Relaxed point defects in Cu2GaAlSe4 (I-4)

Each is one defect in a periodic cell, named by the atoms that it adds and removes. Nearby atoms may have rearranged, and its site needn't be the most stable one. Unless it was free, the lattice is the bulk crystal's, which may come from another functional.

Ga in place of one Se atom (Al6Cu12Ga7Se23, charge +2, atomic moments summing to 0.7 μB), relaxed in r2SCAN:
48
Lattice="2.8012 -8.4036 -5.5336 2.8012 8.4036 -5.5336 8.4036 -2.8012 5.5336" pbc="T T T"
Cu 5.73 -2.731 -8.229
Se 7.044 1.46 -6.961
Se 4.204 4.24 -6.954
Se 7.094 -4.203 -6.901
Se 4.205 -1.382 -6.94
Se 9.817 -1.364 -6.95
Ga 5.607 -5.583 -5.556
Cu 2.815 -2.769 -5.551
Ga 5.612 0.059 -5.615
Cu 8.456 -2.75 -5.522
Se 7.071 -6.959 -4.172
Se 4.211 -4.17 -4.175
Se 9.833 -4.178 -4.161
Se 6.978 -1.383 -4.176
Se 12.62 -1.36 -4.15
Se 4.128 1.415 -4.249
Se 4.224 7.064 -4.159
Se 9.768 1.464 -4.13
Se 7.012 4.217 -4.129
Cu 8.524 -0.155 -2.904
Al 5.508 2.793 -2.9
Al 5.641 -8.355 -2.786
Cu 2.815 -5.562 -2.791
Cu 8.439 -5.533 -2.77
Al 5.611 -2.809 -2.792
Al 11.239 -2.789 -2.818
Cu 2.795 0.04 -2.816
Se 4.196 -1.372 -1.465
Se 9.807 -6.952 -1.39
Se 7 -4.179 -1.408
Se 9.843 -1.369 -1.38
Ga 7.006 1.186 -1.42
Se 1.407 1.406 -1.407
Se 9.799 4.247 -1.387
Cu 11.204 -11.164 -0.008
Ga 8.405 -8.369 -0.009
Cu 5.596 -5.537 -0.009
Ga 2.796 -2.776 -0.006
Ga 8.425 -2.812 -0.028
Cu 11.179 0.102 -0.021
Ga 8.457 2.721 0.023
Cu 5.496 -0.156 0.087
Se 9.81 -4.199 1.379
Se 7.074 -1.331 1.364
Se 9.924 1.439 1.504
Cu 5.651 -2.744 2.724
Al 8.394 -5.545 2.776
Al 8.446 0.074 2.807

Ga in place of one Se atom (Al6Cu12Ga7Se23, charge -2, atomic moments summing to 0.5 μB), relaxed in r2SCAN:
48
Lattice="2.8012 -8.4036 -5.5336 2.8012 8.4036 -5.5336 8.4036 -2.8012 5.5336" pbc="T T T"
Cu 5.666 -2.765 -8.292
Se 7.076 -4.164 -6.968
Se 4.163 4.238 -6.97
Se 4.223 -1.373 -6.949
Se 9.825 -1.343 -6.935
Se 7.027 1.439 -6.931
Ga 5.717 -5.559 -5.57
Cu 8.442 -2.78 -5.56
Cu 2.837 -8.325 -5.53
Cu 2.845 -2.782 -5.544
Ga 5.553 0.075 -5.537
Se 7.089 -7.013 -4.163
Se 4.25 -4.184 -4.159
Se 9.833 -4.134 -4.151
Se 6.971 -1.422 -4.229
Se 4.151 1.517 -4.24
Se 6.978 4.287 -4.184
Se 12.609 -1.366 -4.127
Se 9.758 1.433 -4.114
Se 4.224 7.085 -4.137
Al 5.643 -8.344 -2.777
Cu 2.818 -5.555 -2.777
Cu 8.443 -5.544 -2.793
Al 5.608 -2.753 -2.774
Al 11.203 -2.801 -2.783
Cu 8.452 -0.164 -2.844
Cu 2.829 0.071 -2.846
Al 5.735 2.737 -2.764
Cu 8.412 5.567 -2.729
Ga 6.938 1.095 -1.504
Se 9.854 -6.968 -1.413
Se 6.999 -4.164 -1.402
Se 4.194 -1.353 -1.43
Se 9.855 -1.404 -1.387
Se 1.455 1.445 -1.384
Se 9.86 4.249 -1.335
Ga 8.212 2.64 -0.202
Ga 2.781 -2.747 -0.054
Ga 8.416 -8.326 0.01
Cu 5.588 -5.537 0.02
Ga 8.42 -2.77 0.001
Cu 5.676 -0.127 0.035
Cu 11.124 0.119 -0.018
Se 9.821 -4.214 1.379
Se 9.829 1.479 1.44
Se 7.062 -1.427 1.484
Al 8.358 -5.53 2.785
Al 8.493 0.049 2.753

Ga in place of one Cu atom (Al6Cu11Ga7Se24, charge +2), loosely relaxed in r2SCAN:
48
Lattice="2.8012 -8.4036 -5.5336 2.8012 8.4036 -5.5336 8.4036 -2.8012 5.5336" pbc="T T T"
Cu 5.585 -2.811 -8.305
Se 6.999 -4.199 -6.94
Se 4.208 -1.416 -6.924
Se 9.773 -1.416 -6.947
Se 6.992 1.411 -6.903
Se 4.19 4.176 -6.934
Ga 5.641 -5.549 -5.466
Cu 2.809 -2.797 -5.54
Cu 8.376 -2.795 -5.544
Ga 5.594 -0.012 -5.504
Cu 2.803 2.785 -5.532
Se 7.02 -7.021 -4.146
Se 4.186 -4.182 -4.135
Se 9.78 -4.182 -4.15
Se 7.014 -1.411 -4.133
Se 12.596 -1.41 -4.139
Se 4.188 1.409 -4.13
Se 9.8 1.405 -4.137
Se 7.009 4.194 -4.126
Se 4.205 7 -4.14
Cu 2.821 -5.608 -2.771
Cu 8.399 -5.601 -2.774
Al 5.617 -2.799 -2.766
Cu 2.812 -0.03 -2.776
Cu 8.41 -0.015 -2.771
Al 5.596 2.793 -2.765
Al 5.613 -8.337 -2.728
Al 11.174 -2.863 -2.719
Se 9.82 -6.986 -1.401
Se 6.992 -4.214 -1.399
Se 4.224 -1.387 -1.396
Se 9.826 -1.395 -1.402
Se 1.409 1.405 -1.409
Se 7.014 1.4 -1.41
Se 9.796 4.188 -1.414
Ga 8.352 -8.358 -0.076
Ga 2.86 -2.852 -0.07
Cu 5.604 -5.595 -0.001
Ga 8.408 -2.809 -0.031
Cu 5.619 0.013 -0.023
Ga 8.35 2.754 0.066
Se 9.824 -4.2 1.376
Se 6.997 -1.399 1.361
Se 9.816 1.372 1.398
Al 8.47 -5.628 2.712
Cu 5.599 -2.77 2.739
Al 8.346 0.014 2.723
Ga 8.402 -2.803 5.519

Al in place of one Se atom (Al7Cu12Ga6Se23, charge +1), relaxed in r2SCAN:
48
Lattice="2.8012 -8.4036 -5.5336 2.8012 8.4036 -5.5336 8.4036 -2.8012 5.5336" pbc="T T T"
Cu 5.727 -2.71 -8.164
Se 7.093 -4.214 -6.879
Se 4.164 -1.37 -6.917
Se 9.793 -1.359 -6.918
Se 6.996 1.455 -6.925
Se 4.158 4.262 -6.932
Ga 5.538 0.07 -5.575
Ga 5.605 -5.568 -5.534
Cu 13.972 -2.767 -5.507
Cu 8.423 -2.749 -5.486
Cu 8.344 2.869 -5.512
Ga 5.553 5.616 -5.491
Se 4.05 1.429 -4.262
Se 6.918 -1.393 -4.17
Se 7.044 -6.958 -4.123
Se 4.185 -4.177 -4.141
Se 9.819 -4.156 -4.13
Se 12.594 -1.352 -4.116
Se 9.741 1.472 -4.111
Se 6.957 4.207 -4.091
Se 4.2 7.078 -4.116
Cu 8.484 -0.175 -2.929
Al 5.495 2.691 -2.853
Al 5.572 -2.808 -2.756
Al 11.197 -2.773 -2.788
Cu 2.763 0.047 -2.777
Al 5.607 -8.351 -2.743
Cu 2.77 -5.55 -2.748
Cu 8.432 -5.521 -2.742
Al 11.147 2.885 -2.721
Se 9.791 -6.958 -1.365
Se 6.968 -4.176 -1.374
Se 4.157 -1.383 -1.424
Se 9.789 -1.346 -1.368
Al 6.98 1.143 -1.355
Se 1.386 1.412 -1.353
Se 9.761 4.24 -1.338
Ga 8.384 -8.363 0.021
Cu 11.195 -5.572 0.016
Ga 8.398 -2.799 -0.003
Cu 11.111 0.141 -0.014
Ga 8.388 2.643 0.05
Cu 5.432 -0.202 0.168
Se 9.775 -4.193 1.401
Se 7.063 -1.326 1.412
Se 9.922 1.475 1.567
Cu 5.62 -2.756 2.747
Al 8.464 0.089 2.836

Al in place of one Se atom (Al7Cu12Ga6Se23, charge +3), relaxed in r2SCAN:
48
Lattice="2.8012 -8.4036 -5.5336 2.8012 8.4036 -5.5336 8.4036 -2.8012 5.5336" pbc="T T T"
Cu 5.682 -2.746 -8.247
Se 7.039 -4.195 -6.889
Se 4.186 -1.402 -6.911
Se 9.801 -1.381 -6.941
Se 7.028 1.45 -6.946
Se 4.205 4.221 -6.938
Ga 5.605 0.055 -5.605
Ga 5.574 -5.608 -5.538
Cu 8.439 -2.763 -5.528
Se 4.191 -4.19 -4.154
Se 9.793 -4.207 -4.152
Se 6.967 -1.393 -4.152
Se 4.161 1.42 -4.188
Se 4.2 7.045 -4.153
Se 7.036 -6.974 -4.145
Se 12.592 -1.383 -4.14
Se 9.761 1.446 -4.12
Se 7.018 4.217 -4.134
Cu 8.567 -0.216 -2.922
Al 5.518 2.857 -2.863
Al 5.611 -8.376 -2.765
Cu 2.795 -5.595 -2.782
Al 5.601 -2.836 -2.775
Al 11.231 -2.822 -2.805
Cu 2.787 0.037 -2.822
Cu 8.418 -5.563 -2.748
Se 4.192 -1.364 -1.463
Se 9.789 -6.965 -1.372
Se 6.989 -4.202 -1.392
Al 7.006 0.949 -1.413
Se 1.387 1.385 -1.405
Se 9.789 4.233 -1.388
Se 9.85 -1.392 -1.35
Cu 11.187 -11.169 0.013
Ga 8.386 -8.387 -0.004
Cu 5.588 -5.563 0.002
Cu 11.2 -5.597 0.004
Ga 2.786 -2.779 0.003
Ga 8.417 -2.839 -0.016
Cu 11.198 0.075 -0.002
Ga 8.457 2.776 0.037
Cu 5.447 -0.2 0.154
Se 9.804 -4.213 1.398
Se 7.066 -1.356 1.377
Se 9.88 1.406 1.475
Cu 5.633 -2.76 2.743
Al 8.397 -5.577 2.784
Al 8.415 0.058 2.829

Al in place of one Se atom (Al7Cu12Ga6Se23, charge -1, atomic moments summing to 1 μB), relaxed in r2SCAN:
48
Lattice="2.8012 -8.4036 -5.5336 2.8012 8.4036 -5.5336 8.4036 -2.8012 5.5336" pbc="T T T"
Cu 5.575 2.848 -8.272
Cu 5.673 -2.739 -8.227
Se 7.052 -4.183 -6.911
Se 4.183 -1.375 -6.917
Se 9.802 -1.351 -6.919
Se 6.983 1.44 -6.898
Se 4.14 4.248 -6.927
Ga 5.633 -5.55 -5.53
Cu 2.794 -2.769 -5.514
Cu 8.437 -2.776 -5.526
Ga 5.533 0.056 -5.517
Cu 8.354 2.863 -5.494
Ga 5.56 5.619 -5.507
Se 6.953 -1.42 -4.186
Se 4.074 1.465 -4.234
Se 7.012 -6.967 -4.094
Se 4.19 -4.17 -4.122
Se 9.824 -4.144 -4.126
Se 12.59 -1.362 -4.108
Se 9.769 1.447 -4.126
Se 6.941 4.222 -4.107
Se 4.197 7.08 -4.114
Cu 8.447 -0.11 -2.863
Cu 8.42 -5.52 -2.752
Al 11.189 -2.787 -2.763
Cu 2.783 0.044 -2.789
Al 5.572 2.681 -2.763
Al 5.594 -8.351 -2.732
Al 5.578 -2.767 -2.749
Al 11.135 2.873 -2.719
Cu 8.401 5.595 -2.749
Se 9.82 -6.961 -1.39
Se 6.963 -4.162 -1.368
Se 4.16 -1.377 -1.389
Se 9.804 -1.385 -1.383
Al 6.973 1.118 -1.412
Se 1.407 1.427 -1.353
Se 9.797 4.244 -1.323
Ga 8.297 2.639 -0.052
Cu 11.188 -11.153 0.029
Ga 8.404 -8.344 0.015
Ga 8.391 -2.77 0.016
Cu 11.092 0.115 -0.012
Cu 5.517 -0.083 0.108
Se 9.773 -4.2 1.407
Se 7.026 -1.37 1.454
Se 9.862 1.467 1.514
Al 8.462 0.056 2.796

Al in place of one Se atom (Al7Cu12Ga6Se23, charge +2, atomic moments summing to 0.7 μB), relaxed in r2SCAN:
48
Lattice="2.8012 -8.4036 -5.5336 2.8012 8.4036 -5.5336 8.4036 -2.8012 5.5336" pbc="T T T"
Cu 5.703 -2.72 -8.193
Se 7.063 -4.196 -6.875
Se 4.166 -1.378 -6.906
Se 9.784 -1.361 -6.918
Se 7 1.461 -6.929
Se 4.164 4.25 -6.924
Ga 5.56 0.072 -5.581
Ga 5.584 -5.573 -5.529
Cu 13.973 -2.751 -5.5
Cu 8.416 -2.743 -5.492
Ga 11.175 0.035 -5.515
Cu 8.353 2.866 -5.513
Ga 5.556 5.62 -5.497
Se 6.929 -1.381 -4.15
Se 4.091 1.434 -4.216
Se 7.035 -6.956 -4.13
Se 4.178 -4.175 -4.137
Se 9.802 -4.171 -4.139
Se 12.585 -1.354 -4.115
Se 9.739 1.469 -4.108
Se 6.98 4.22 -4.096
Se 4.191 7.072 -4.125
Cu 8.511 -0.183 -2.914
Cu 2.771 -5.556 -2.751
Al 5.575 -2.812 -2.755
Al 11.206 -2.789 -2.791
Cu 2.765 0.049 -2.787
Al 5.502 2.776 -2.845
Al 5.602 -8.352 -2.747
Cu 8.419 -5.531 -2.743
Al 11.159 2.867 -2.727
Se 9.778 -6.948 -1.357
Se 6.968 -4.184 -1.377
Se 4.157 -1.373 -1.43
Se 9.805 -1.365 -1.352
Al 6.992 1.079 -1.362
Se 1.38 1.41 -1.369
Se 9.769 4.254 -1.35
Cu 11.19 -5.572 0.022
Ga 8.393 -2.816 0.001
Cu 11.137 0.111 0.001
Ga 8.414 2.719 0.04
Cu 5.432 -0.193 0.163
Se 9.779 -4.195 1.41
Se 7.055 -1.329 1.403
Se 9.896 1.452 1.535
Cu 5.618 -2.743 2.758
Al 8.429 0.085 2.845

Al in place of one Se atom (Al7Cu12Ga6Se23, charge -2, atomic moments summing to 0.5 μB), relaxed in r2SCAN:
48
Lattice="2.8012 -8.4036 -5.5336 2.8012 8.4036 -5.5336 8.4036 -2.8012 5.5336" pbc="T T T"
Cu 5.574 2.849 -8.277
Cu 5.644 -2.758 -8.248
Se 7.046 -4.17 -6.935
Se 4.186 -1.377 -6.911
Se 9.791 -1.339 -6.903
Se 6.984 1.44 -6.899
Se 4.11 4.228 -6.937
Cu 2.809 -8.32 -5.503
Ga 5.686 -5.553 -5.529
Cu 2.804 -2.785 -5.511
Cu 8.419 -2.785 -5.537
Ga 5.514 0.075 -5.504
Cu 8.347 2.87 -5.489
Se 6.941 -1.43 -4.209
Se 4.106 1.515 -4.214
Se 6.946 4.296 -4.158
Se 7.051 -7.008 -4.116
Se 4.211 -4.181 -4.118
Se 9.803 -4.132 -4.116
Se 12.576 -1.366 -4.1
Se 9.722 1.433 -4.094
Se 4.187 7.089 -4.107
Cu 8.411 -5.535 -2.753
Al 11.18 -2.803 -2.751
Cu 8.447 -0.191 -2.837
Cu 2.793 0.064 -2.816
Al 5.602 -8.344 -2.741
Al 5.571 -2.742 -2.739
Al 5.7 2.742 -2.75
Al 11.118 2.868 -2.716
Cu 8.378 5.565 -2.69
Al 6.949 1.066 -1.459
Se 9.824 -6.967 -1.387
Se 6.961 -4.158 -1.37
Se 9.825 -1.418 -1.352
Se 4.158 -1.348 -1.386
Se 1.432 1.448 -1.351
Se 9.832 4.252 -1.299
Ga 8.197 2.661 -0.148
Ga 8.388 -8.323 0.035
Ga 2.735 -2.752 -0.029
Ga 8.38 -2.773 0.039
Cu 11.071 0.122 0.021
Cu 5.638 -0.114 0.078
Se 9.78 -4.219 1.413
Se 7.025 -1.428 1.525
Se 9.802 1.488 1.49
Al 8.464 0.048 2.788

Al in place of one Cu atom (Al7Cu11Ga6Se24, charge +2), loosely relaxed in r2SCAN:
48
Lattice="2.8012 -8.4036 -5.5336 2.8012 8.4036 -5.5336 8.4036 -2.8012 5.5336" pbc="T T T"
Cu 5.572 -2.808 -8.313
Se 6.993 -4.197 -6.947
Se 4.207 -1.414 -6.924
Se 9.775 -1.417 -6.947
Se 6.993 1.41 -6.901
Se 4.192 4.169 -6.935
Ga 5.645 -5.546 -5.464
Cu 2.809 -2.796 -5.539
Cu 8.37 -2.794 -5.55
Ga 5.593 -0.012 -5.503
Cu 2.804 2.779 -5.533
Se 9.777 -4.18 -4.153
Se 12.602 -1.429 -4.157
Se 4.199 7.016 -4.157
Se 7.021 -7.02 -4.145
Se 4.185 -4.181 -4.134
Se 7.014 -1.411 -4.132
Se 4.186 1.408 -4.127
Se 9.804 1.405 -4.136
Se 7.012 4.198 -4.119
Cu 2.826 -5.614 -2.774
Cu 8.396 -5.597 -2.774
Al 5.617 -2.799 -2.765
Cu 2.806 -0.03 -2.768
Cu 8.411 -0.015 -2.771
Al 5.595 2.795 -2.766
Al 5.613 -8.338 -2.728
Al 11.173 -2.864 -2.721
Se 9.819 -6.981 -1.403
Se 6.99 -4.214 -1.397
Se 4.223 -1.387 -1.395
Se 9.826 -1.397 -1.403
Se 1.388 1.403 -1.388
Se 7.014 1.402 -1.412
Se 9.82 4.192 -1.395
Ga 8.353 -8.355 -0.08
Ga 2.863 -2.858 -0.072
Cu 5.603 -5.595 0.004
Ga 8.409 -2.81 -0.031
Cu 5.62 0.014 -0.024
Ga 8.348 2.753 0.067
Se 9.826 -4.2 1.377
Se 6.998 -1.398 1.36
Se 9.814 1.366 1.393
Al 8.475 -5.63 2.713
Cu 5.609 -2.766 2.746
Al 8.344 0.013 2.724
Al 8.404 -2.804 5.52
